Relaxed structures from a DFT study of Zn on Si's site next to interstitial Cu in Si (Fd-3m)

They can include metastable forms, forms that only their symmetry keeps from distorting, and reference structures, such as a clean host or a free molecule. Many lattices were held, and may come from another functional. Learned potentials proposed many of the starting structures, and made any amorphous part.

A supercell with the defect (1 Cu, 215 Si and 1 Zn atoms, net moment 1 μB), relaxed in HSE06:
217
Lattice="16.3327 0 0 0 0 16.3327 0 -16.3327 0" pbc="T T T"
Si 0.683 -15.65 0.677
Si 11.569 -15.652 0.675
Si 6.138 -15.648 0.69
Si 3.41 -12.923 0.688
Si 8.851 -12.929 0.68
Si 14.292 -12.931 0.677
Si 0.685 -10.194 0.689
Si 6.127 -10.206 0.682
Si 11.57 -10.211 0.678
Si 3.404 -7.482 0.68
Si 8.846 -7.487 0.68
Si 14.29 -7.495 0.681
Si 0.681 -4.764 0.676
Si 6.122 -4.763 0.679
Si 11.565 -4.768 0.678
Si 3.402 -2.041 0.677
Si 8.838 -2.043 0.681
Si 14.291 -2.042 0.675
Si 4.772 -14.287 2.043
Si 10.211 -14.292 2.039
Si 15.655 -14.289 2.038
Si 2.046 -11.561 2.043
Si 7.489 -11.569 2.041
Si 12.932 -11.57 2.038
Si 4.764 -8.844 2.041
Si 10.208 -8.849 2.039
Si 15.651 -8.847 2.043
Si 2.041 -6.122 2.039
Si 7.483 -6.125 2.039
Si 12.925 -6.132 2.035
Si 4.763 -3.401 2.039
Si 10.201 -3.408 2.035
Si 15.651 -3.404 2.035
Si 2.044 -0.677 2.038
Si 7.486 -0.682 2.043
Si 12.929 -0.682 2.034
Si 3.408 -15.65 3.397
Si 14.29 -15.653 3.394
Si 8.839 -15.649 3.394
Si 0.683 -12.925 3.397
Si 6.129 -12.927 3.407
Si 11.569 -12.928 3.398
Si 3.405 -10.204 3.407
Si 8.848 -10.209 3.403
Si 14.291 -10.208 3.399
Si 0.684 -7.493 3.394
Si 6.124 -7.485 3.403
Si 11.567 -7.491 3.402
Si 3.405 -4.764 3.399
Si 8.842 -4.765 3.402
Si 14.288 -4.77 3.389
Si 0.68 -2.042 3.394
Si 6.125 -2.041 3.4
Si 11.563 -2.045 3.389
Si 15.642 -6.145 4.741
Si 12.915 -3.417 4.745
Si 10.188 -0.691 4.741
Si 2.048 -14.285 4.753
Si 7.489 -14.291 4.766
Si 12.938 -14.285 4.756
Si 4.765 -11.567 4.766
Si 10.21 -11.571 4.764
Si 15.656 -11.563 4.756
Si 12.928 -8.853 4.763
Si 2.042 -8.844 4.766
Si 7.485 -8.848 4.763
Si 4.762 -6.123 4.764
Si 10.201 -6.131 4.759
Si 2.047 -3.394 4.756
Si 7.48 -3.405 4.763
Si 4.77 -0.677 4.756
Si 15.656 -0.676 4.755
Si 6.124 -15.65 6.125
Si 0.687 -15.646 6.107
Si 11.524 -15.631 6.075
Si 3.403 -12.93 6.126
Si 8.848 -12.928 6.127
Si 14.299 -12.922 6.116
Si 0.683 -10.209 6.125
Si 6.125 -10.207 6.127
Si 11.57 -10.214 6.127
Si 3.404 -7.484 6.127
Si 8.844 -7.489 6.125
Si 14.289 -7.493 6.124
Si 0.702 -4.808 6.076
Si 6.118 -4.763 6.127
Si 11.561 -4.771 6.118
Si 14.28 -2.052 6.09
Si 3.41 -2.034 6.117
Si 8.839 -2.044 6.124
Si 15.671 -3.454 7.426
Si 12.879 -0.661 7.425
Si 4.761 -14.293 7.488
Si 10.207 -14.289 7.493
Si 15.661 -14.289 7.468
Si 2.04 -11.572 7.489
Si 7.486 -11.57 7.487
Si 12.937 -11.575 7.488
Si 10.208 -8.852 7.484
Si 4.763 -8.847 7.487
Si 15.652 -8.85 7.486
Si 2.043 -6.125 7.493
Si 7.481 -6.125 7.484
Si 12.921 -6.131 7.478
Si 4.758 -3.396 7.489
Si 10.202 -3.412 7.478
Si 2.043 -0.67 7.469
Si 7.483 -0.681 7.486
Si 8.845 -15.656 8.848
Si 14.282 -15.655 8.768
Si 6.125 -12.93 8.848
Si 3.403 -10.208 8.848
Si 8.85 -10.213 8.847
Si 14.294 -10.212 8.85
Si 0.677 -7.487 8.848
Si 6.12 -7.483 8.847
Si 11.566 -7.493 8.847
Si 8.84 -4.767 8.847
Si 14.279 -4.774 8.847
Si 0.679 -2.05 8.769
Si 11.559 -2.053 8.847
Si 6.121 -2.039 8.85
Si 3.395 -15.646 8.855
Si 0.687 -12.939 8.854
Si 11.589 -12.947 8.853
Si 3.386 -4.744 8.854
Cu 14.495 -1.839 8.962
Si 7.487 -14.291 10.208
Si 12.961 -14.329 10.211
Si 2.084 -14.249 10.23
Si 10.217 -11.577 10.209
Si 15.657 -11.574 10.208
Si 4.785 -11.547 10.21
Si 12.931 -8.85 10.207
Si 2.042 -8.847 10.208
Si 7.487 -8.846 10.208
Si 4.755 -6.116 10.209
Si 10.187 -6.146 10.204
Si 15.653 -6.123 10.21
Si 2.004 -3.372 10.212
Si 7.483 -3.402 10.207
Si 12.888 -3.445 10.25
Si 4.76 -0.676 10.208
Si 10.21 -0.68 10.21
Zn 15.767 -0.557 10.426
Si 11.58 -15.667 11.574
Si 6.123 -15.65 11.571
Si 3.437 -12.896 11.573
Si 8.85 -12.933 11.57
Si 14.311 -12.947 11.572
Si 0.683 -10.21 11.571
Si 6.136 -10.197 11.572
Si 11.573 -10.213 11.57
Si 3.4 -7.482 11.57
Si 8.838 -7.495 11.572
Si 14.289 -7.487 11.568
Si 0.666 -4.754 11.574
Si 6.12 -4.76 11.57
Si 11.527 -4.807 11.585
Si 14.266 -2.069 11.578
Si 3.387 -2.022 11.573
Si 8.846 -2.044 11.569
Si 0.788 -15.547 11.663
Si 4.772 -14.283 12.936
Si 10.215 -14.296 12.926
Si 2.05 -11.561 12.936
Si 7.492 -11.567 12.93
Si 12.938 -11.579 12.922
Si 10.209 -8.851 12.929
Si 4.766 -8.841 12.93
Si 15.654 -8.847 12.928
Si 2.038 -6.118 12.926
Si 7.482 -6.123 12.929
Si 12.932 -6.13 12.937
Si 4.754 -3.395 12.923
Si 10.203 -3.401 12.937
Si 15.628 -3.408 12.936
Si 7.487 -0.679 12.928
Si 12.926 -0.705 12.935
Si 15.683 -14.257 12.974
Si 2.078 -0.65 12.975
Si 8.85 -15.654 14.29
Si 14.299 -15.657 14.277
Si 3.436 -15.645 14.327
Si 0.688 -12.898 14.326
Si 6.133 -12.926 14.294
Si 11.574 -12.935 14.288
Si 3.407 -10.2 14.294
Si 8.85 -10.209 14.293
Si 14.293 -10.211 14.288
Si 0.679 -7.483 14.29
Si 6.124 -7.483 14.293
Si 11.567 -7.491 14.292
Si 3.399 -4.759 14.288
Si 8.842 -4.765 14.292
Si 14.294 -4.772 14.305
Si 0.676 -2.035 14.278
Si 6.122 -2.04 14.288
Si 11.561 -2.039 14.304
Si 12.937 -14.298 15.644
Si 10.213 -11.572 15.649
Si 12.931 -8.852 15.649
Si 4.761 -6.12 15.649
Si 10.206 -6.127 15.649
Si 2.035 -3.396 15.644
Si 7.481 -3.402 15.649
Si 15.654 -0.679 15.648
Si 2.052 -14.281 15.663
Si 7.493 -14.289 15.651
Si 4.768 -11.565 15.652
Si 15.655 -11.548 15.671
Si 2.044 -8.839 15.651
Si 7.487 -8.846 15.651
Si 15.65 -6.133 15.659
Si 12.927 -3.406 15.653
Si 4.785 -0.677 15.671
Si 10.2 -0.684 15.659
